Relaxed structures from a DFT study of one impact of a neutral 15 eV Ar atom on a rearranged form of amorphous Si3N4 with NH2 and NH; incident along the normal, on a line that passes 1.12 Å from N 4.2 Å below the top and 0.41 Å from Si 5.2 Å below the top

They can include metastable forms, forms that only their symmetry keeps from distorting, and reference structures, such as a clean host or a free molecule. Many lattices were held, and may come from another functional. Learned potentials proposed many of the starting structures, and made any amorphous part.

A slab (56 H, 92 N and 62 Si atoms), relaxed in r2SCAN with the first 54 atoms held:
210
Lattice="-10.1355 10.8538 0 -11.3213 -10.8538 0 0 0 24.2" pbc="T T F"
H -9.133 -6.306 2
H -8.54 4.547 2
H -11.556 -6.593 2.169
H -15.703 2.331 2.18
H -4.975 2.331 2.18
H -10.963 4.261 2.169
H -18.052 -3.519 2.398
H -7.324 -3.519 2.398
H -15.069 -2.802 2.417
H -4.34 -2.802 2.417
H -17.973 2.948 2.589
H -7.245 2.948 2.589
H -15.792 -0.397 2.727
H -5.063 -0.397 2.727
H -16.229 4.859 2.786
H -5.5 4.859 2.786
Si -10.314 -6.276 2.898
Si -9.721 4.578 2.898
H -9.366 -2.286 3.009
H -8.773 8.568 3.009
H -11.715 -9.051 3.179
H -11.122 1.802 3.179
N -7.587 -3.935 3.282
N -6.995 6.919 3.282
N -13.239 -4.598 3.483
H -19.083 -0.472 3.474
H -8.355 -0.472 3.474
Si -16.265 1.868 3.478
Si -5.536 1.868 3.478
N -17.746 2.662 3.536
N -7.018 2.662 3.536
N -12.646 6.255 3.483
H -10.863 -1.938 3.608
N -15.983 0.144 3.553
N -5.254 0.144 3.553
H -12.725 0.884 3.606
H -1.996 0.884 3.606
H -10.27 8.916 3.608
N -10.362 -4.662 3.706
Si -14.621 -3.364 3.714
Si -3.893 -3.364 3.714
N -9.769 6.191 3.706
N -13.318 0.096 3.828
N -2.59 0.096 3.828
Si -6.53 -5.104 3.882
Si -9.091 -3.468 3.867
Si -5.938 5.75 3.882
Si -8.498 7.385 3.867
N -11.715 -2.3 4.019
N -11.122 8.554 4.019
N -10.128 -7.307 4.276
N -9.535 3.546 4.276
N -18.792 -0.411 4.433
N -8.064 -0.411 4.433
Si -11.821 -3.999 4.271
Si -11.229 6.855 4.271
Si -11.445 -8.45 4.536
N -15.877 -4.253 4.544
N -5.149 -4.253 4.544
Si -10.852 2.403 4.536
Si -14.771 0.464 4.664
Si -4.043 0.464 4.664
N -12.939 -7.535 4.809
Si -8.44 -7.424 4.786
Si -13.328 -5.824 4.833
N -14.241 -2.11 4.798
N -3.512 -2.11 4.798
Si -12.759 -1.187 4.816
Si -2.03 -1.187 4.816
N -15.081 2.16 4.8
N -4.353 2.16 4.8
N -12.346 3.319 4.809
Si -7.847 3.43 4.786
Si -12.735 5.03 4.833
N -7.454 -5.995 5.09
N -6.861 4.859 5.09
N -10.841 -9.765 5.595
N -8.932 -3.028 5.554
Si -18.559 -1.606 5.631
Si -7.831 -1.606 5.631
Si -19.25 0.778 5.623
Si -8.521 0.778 5.623
N -10.248 1.089 5.595
N -8.339 7.826 5.554
N -12.252 -4.845 5.736
Si -13.871 3.009 5.705
Si -3.142 3.009 5.705
N -11.659 6.009 5.736
N -14.71 -6.127 5.891
N -14.117 4.726 5.891
N -17.028 -2.189 6.02
N -6.3 -2.189 6.02
N -18.432 2.252 6.012
N -7.704 2.252 6.012
Si -15.364 -1.841 6.08
Si -4.636 -1.841 6.08
Si -15.553 -4.637 6.231
Si -14.96 6.216 6.231
N -15.035 -0.142 6.298
N -4.306 -0.142 6.298
N -12.439 -0.449 6.409
N -1.71 -0.449 6.409
Si -7.344 -5.794 6.812
N -18.754 -0.343 6.82
N -8.026 -0.343 6.82
Si -6.751 5.06 6.812
Si -10.922 0.141 6.968
Si -0.194 0.141 6.968
Si -9.333 -3.846 7.099
N -14.912 -3.197 7.099
N -4.183 -3.197 7.099
N -13.334 2.115 7.118
N -2.606 2.115 7.118
Si -8.74 7.008 7.099
N -16.968 -4.591 7.247
N -6.239 -4.591 7.247
N -8.961 -5.561 7.313
Si -13.7 0.378 7.268
Si -2.971 0.378 7.268
N -8.368 5.293 7.313
Si -12.057 -5.155 7.398
Si -11.464 5.699 7.398
Si -17.332 -2.926 7.614
Si -6.603 -2.926 7.614
H -16.163 1.015 7.639
H -5.434 1.015 7.639
Si -17.867 2.43 7.649
Si -7.139 2.43 7.649
N -16.793 3.711 7.559
N -6.065 3.711 7.559
N -11.523 -6.787 7.725
N -10.369 -1.278 7.74
N -10.93 4.066 7.725
N -9.776 9.575 7.74
N -10.916 -3.924 7.774
N -10.323 6.93 7.774
Si -12.552 -8.173 8.143
N -8.261 -2.91 8.134
Si -11.959 2.681 8.143
N -7.668 7.944 8.134
N -11.518 -9.568 8.296
Si -17.866 -0.218 8.306
Si -7.137 -0.218 8.306
N -16.928 1.175 8.31
N -6.2 1.175 8.31
N -10.925 1.286 8.296
Si -9.902 -6.63 8.382
H -16.21 3.902 8.367
H -5.482 3.902 8.367
Si -9.309 4.224 8.382
N -13.411 -4.948 8.462
N -12.818 5.906 8.463
N -9.13 -8.169 8.629
Si -14.105 -3.41 8.606
Si -11.29 -2.463 8.566
N -8.537 2.685 8.629
Si -13.512 7.443 8.606
Si -10.697 8.391 8.566
N -16.92 -1.608 8.674
N -6.192 -1.608 8.674
N -12.885 -2.232 8.778
H -15.958 -1.343 8.847
H -5.229 -1.343 8.847
N -12.292 8.621 8.778
Si -19.886 -1.588 8.931
Si -9.158 -1.588 8.931
N -14.069 0.077 8.947
N -3.341 0.077 8.947
H -13.639 -5.77 9.03
H -13.046 5.083 9.03
Si -10.069 -9.491 9.325
H -14.65 0.823 9.334
H -3.921 0.823 9.334
Si -9.476 1.363 9.325
N -19.191 -0.084 9.411
N -8.463 -0.084 9.411
N -13.29 -7.674 9.628
N -12.697 3.18 9.628
Si -13.746 -1.313 9.928
Si -3.018 -1.313 9.928
N -10.106 -6.062 10.014
N -14.804 -2.719 10.047
N -4.075 -2.719 10.047
N -10.302 -2.275 9.994
N -9.514 4.792 10.014
N -9.709 8.579 9.994
H -10.561 -5.158 10.111
H -13.289 2.488 10.08
H -2.561 2.488 10.08
H -9.968 5.696 10.111
H -12.624 -7.323 10.315
H -12.031 3.53 10.315
H -15.752 -2.77 10.396
H -5.023 -2.77 10.396
H -9.25 -6.057 10.566
H -8.658 4.796 10.566
H -10.098 -3.004 10.667
H -9.505 7.85 10.667
N -10.543 -9.177 10.945
N -9.95 1.677 10.945
H -10.625 -8.195 11.201
H -10.032 2.658 11.201
N -13.231 -0.766 11.442
N -2.503 -0.766 11.442
H -12.512 -0.046 11.462
H -1.784 -0.046 11.462
H -20.111 1.191 11.633
H -9.383 1.191 11.633
H -13.075 -1.448 12.176
H -2.347 -1.448 12.176
